Relaxed structures: amorphous Si67La19Al14 oxide

A learned potential made each cell by melting and quenching, and DFT then relaxed it at 0 K.

A cell of the glass, with its volume free (Al5La7O66Si24), relaxed in r2SCAN+rVV10:
102
Lattice="11.2683 0 0 0 11.2683 0 0 0 11.2683" pbc="T T T"
O 5.943 9.109 0.031
O 4.964 0.553 0.098
La 10.663 1.938 0.102
O 10.388 5.719 0.095
Si 6.341 10.788 0.279
O 1.134 3.388 0.472
O 2.276 6.578 0.498
Si 4.655 8.193 0.489
O 0.473 0.046 0.59
O 0.704 8.64 0.688
O 7.89 10.959 0.931
O 3.565 4.476 0.962
Al 8.933 5.871 1.028
O 3.122 1.818 1.054
Si 2.415 3.249 1.365
Si 0.237 9.993 1.446
Si 4.448 0.837 1.705
O 9.969 9.751 1.842
O 8.329 4.469 1.86
O 5.698 10.828 1.944
O 8.99 7.117 2.143
O 4.587 7.894 2.075
O 10.049 2.508 2.15
La 5.976 3.938 2.198
Si 8.591 10.436 2.304
O 5.097 2.012 2.583
O 3.441 11.122 2.67
Si 9.027 3.45 2.928
O 1.077 10.007 2.859
O 2.135 3.64 2.966
La 2.709 6.327 3.019
O 7.739 9.188 3.019
O 8.84 0.198 3.475
O 7.68 2.647 3.488
Si 8.536 7.809 3.464
Si 2.054 11.091 3.526
O 1.381 1.261 3.634
La 5.152 9.486 3.643
O 4.644 5.215 3.969
O 0.738 6.517 3.996
O 9.525 4.299 4.18
Si 1.612 2.729 4.274
O 7.352 7.026 4.3
Al 7.914 1.225 4.481
O 9.757 8.008 4.518
O 3.22 8.112 4.479
Si 11.155 7.356 5.046
O 2.495 10.533 5.003
O 6.541 0.303 5.076
O 0.356 3.194 5.106
O 2.89 2.681 5.295
Si 5.003 5.232 5.543
Si 2.356 8.991 5.522
Al 9.982 3.483 5.642
O 0.808 8.57 5.641
O 6.623 9.071 5.683
Si 6.854 7.466 5.786
O 8.999 1.791 5.86
O 6.146 4.214 6.006
O 5.429 6.748 6.017
Si 6.371 10.584 6.327
O 3.629 4.92 6.435
O 10.872 6.484 6.418
O 8.885 4.551 6.715
Si 3.11 3.354 6.752
O 4.825 10.517 6.751
O 7.907 7.161 6.95
O 2.945 8.733 7.029
Al 9.341 6.173 7.181
Al 7.248 4.053 7.331
O 1.631 3.784 7.38
O 10.445 2.681 7.527
O 7.442 10.852 7.455
Si 9.013 1.779 7.556
O 3.921 2.509 7.8
O 7.635 2.478 7.935
La 1.914 6.36 7.922
Si 4.095 9.578 7.92
Si 0.517 3.149 8.38
O 5.15 8.515 8.483
O 9.272 0.629 8.705
O 6.858 4.979 8.795
O 9.487 6.319 8.906
O 3.364 10.577 8.915
Si 8.057 10.76 8.977
O 0.085 4.545 9.136
O 1.005 1.978 9.314
O 8.549 9.29 9.301
La 7.059 7.598 9.37
O 1.508 7.759 9.528
O 3.085 5.199 9.558
La 3.352 1.351 9.692
Si 10.057 5.187 9.904
O 6.877 11.201 9.991
O 8.942 3.941 10.095
Si 7.335 4.48 10.29
Si 3.444 5.644 11.025
Si 1.866 8.044 11.048
O 6.351 3.581 11.139
O 7.617 5.937 11.08
O 4.765 6.672 11.058
O 3.265 8.882 11.262
